Relaxed structures: PtO2 on PbI2

In the stack, the two sheets are strained by up to about 3% to share a cell.

The stack (I8O18Pb4Pt9), relaxed in r2SCAN+rVV10:
39
Lattice="9.2412 0 0 -4.6206 8.0032 0 0 0 22.8497" pbc="T T F"
I -0.001 2.667 7.021
I 4.622 2.669 7.02
I -2.311 6.67 7.021
I 2.312 6.67 7.021
Pb 0 0 8.882
Pb 4.622 0.002 8.884
Pb 2.312 4.002 8.884
Pb 6.93 4.001 8.884
I 2.317 1.338 10.733
I 6.924 1.337 10.747
I 4.619 5.328 10.747
I 0.003 5.337 10.751
O 1.845 1.057 13.943
O 4.929 1.058 13.923
O 8.018 1.057 13.933
O 0.311 3.723 13.925
O 3.388 3.726 13.922
O 6.472 3.728 13.921
O -1.233 6.398 13.925
O 1.852 6.396 13.921
O 4.933 6.402 13.934
Pt 0.31 0.169 14.916
Pt 3.391 0.169 14.905
Pt 6.471 0.169 14.898
Pt -1.23 2.838 14.901
Pt 1.85 2.838 14.905
Pt 4.93 2.837 14.896
Pt -2.77 5.505 14.901
Pt 0.31 5.505 14.895
Pt 3.39 5.506 14.898
O 6.468 1.948 15.874
O 0.308 1.955 15.883
O 3.394 1.95 15.877
O -1.229 4.617 15.873
O 1.849 4.62 15.872
O 4.93 4.614 15.874
O -2.767 7.279 15.883
O 0.312 7.281 15.873
O 3.383 7.279 15.879
